Relaxed structures: Rb3AuI2

In Rb3AuI2, every Au atom was replaced by Cu or Ag. Each began in the structure of Rb3AuI2, and the atoms and the lattice relaxed within its symmetry.

Rb3AuI2 (Immm), relaxed in LDA (VASP):
{"group": "Immm", "cell": {"a": 4.923, "b": 6.996, "c": 14.789}, "sites": [["Au", "2d", 0, 0.5, 0], ["I", "4j", 0, 0.5, 0.3294], ["Rb", "2a", 0, 0, 0], ["Rb", "4i", 0, 0, 0.3439]]}

Rb3AuI2 (Immm), relaxed in HSE03 (our DFT code):
{"group": "Immm", "cell": {"a": 5.195, "b": 7.371, "c": 15.612}, "sites": [["Au", "2d", 0, 0.5, 0], ["I", "4j", 0, 0.5, 0.3321], ["Rb", "2a", 0, 0, 0], ["Rb", "4i", 0, 0, 0.339]]}

Rb3CuI2 (Immm), relaxed in PBEsol (our DFT code):
{"group": "Immm", "cell": {"a": 5.067, "b": 7.214, "c": 15.286}, "sites": [["Cu", "2d", 0, 0.5, 0], ["I", "4j", 0, 0.5, 0.3313], ["Rb", "2a", 0, 0, 0], ["Rb", "4i", 0, 0, 0.3398]]}

Rb3CuI2 (Immm), relaxed in r2SCAN (our DFT code):
{"group": "Immm", "cell": {"a": 5.149, "b": 7.329, "c": 15.531}, "sites": [["Cu", "2d", 0, 0.5, 0], ["I", "4j", 0, 0.5, 0.3315], ["Rb", "2a", 0, 0, 0], ["Rb", "4i", 0, 0, 0.3393]]}

Rb3CuI2 (Immm), relaxed in HSE03 (our DFT code):
{"group": "Immm", "cell": {"a": 5.216, "b": 7.408, "c": 15.725}, "sites": [["Cu", "2d", 0, 0.5, 0], ["I", "4j", 0, 0.5, 0.3326], ["Rb", "2a", 0, 0, 0], ["Rb", "4i", 0, 0, 0.336]]}

Rb3AgI2 (Immm), relaxed in PBEsol (our DFT code):
{"group": "Immm", "cell": {"a": 5.114, "b": 7.262, "c": 15.441}, "sites": [["Ag", "2d", 0, 0.5, 0], ["I", "4j", 0, 0.5, 0.3327], ["Rb", "2a", 0, 0, 0], ["Rb", "4i", 0, 0, 0.3351]]}

Rb3AgI2 (Immm), relaxed in r2SCAN (our DFT code):
{"group": "Immm", "cell": {"a": 5.19, "b": 7.37, "c": 15.667}, "sites": [["Ag", "2d", 0, 0.5, 0], ["I", "4j", 0, 0.5, 0.3327], ["Rb", "2a", 0, 0, 0], ["Rb", "4i", 0, 0, 0.3353]]}

Rb3AgI2 (Immm), relaxed in LDA (VASP):
{"group": "Immm", "cell": {"a": 4.969, "b": 7.069, "c": 15.021}, "sites": [["Ag", "2d", 0, 0.5, 0], ["I", "4j", 0, 0.5, 0.3316], ["Rb", "2a", 0, 0, 0], ["Rb", "4i", 0, 0, 0.3377]]}

Rb3AgI2 (Immm), relaxed in HSE03 (our DFT code):
{"group": "Immm", "cell": {"a": 5.253, "b": 7.456, "c": 15.876}, "sites": [["Ag", "2d", 0, 0.5, 0], ["I", "4j", 0, 0.5, 0.3335], ["Rb", "2a", 0, 0, 0], ["Rb", "4i", 0, 0, 0.332]]}

Rb3CuI2 (Immm), held on the lattice of Rb3AuI2, relaxed in HSE06 (our DFT code):
{"group": "Immm", "cell": {"a": 5.195, "b": 7.369, "c": 15.608}, "sites": [["Cu", "2d", 0, 0.5, 0], ["I", "4j", 0, 0.5, 0.3325], ["Rb", "2a", 0, 0, 0], ["Rb", "4i", 0, 0, 0.3365]]}

Rb3CuI2 (Immm), held on the lattice of Rb3AuI2, relaxed in PBEsol (our DFT code):
{"group": "Immm", "cell": {"a": 5.059, "b": 7.186, "c": 15.202}, "sites": [["Cu", "2d", 0, 0.5, 0], ["I", "4j", 0, 0.5, 0.3311], ["Rb", "2a", 0, 0, 0], ["Rb", "4i", 0, 0, 0.3402]]}

Rb3CuI2 (Immm), held on the lattice of Rb3AuI2, relaxed in r2SCAN (our DFT code):
{"group": "Immm", "cell": {"a": 5.129, "b": 7.287, "c": 15.415}, "sites": [["Cu", "2d", 0, 0.5, 0], ["I", "4j", 0, 0.5, 0.3313], ["Rb", "2a", 0, 0, 0], ["Rb", "4i", 0, 0, 0.3399]]}

Rb3CuI2 (Immm), held on the lattice of Rb3AuI2, relaxed in HSE03 (our DFT code):
{"group": "Immm", "cell": {"a": 5.194, "b": 7.371, "c": 15.613}, "sites": [["Cu", "2d", 0, 0.5, 0], ["I", "4j", 0, 0.5, 0.3325], ["Rb", "2a", 0, 0, 0], ["Rb", "4i", 0, 0, 0.3366]]}
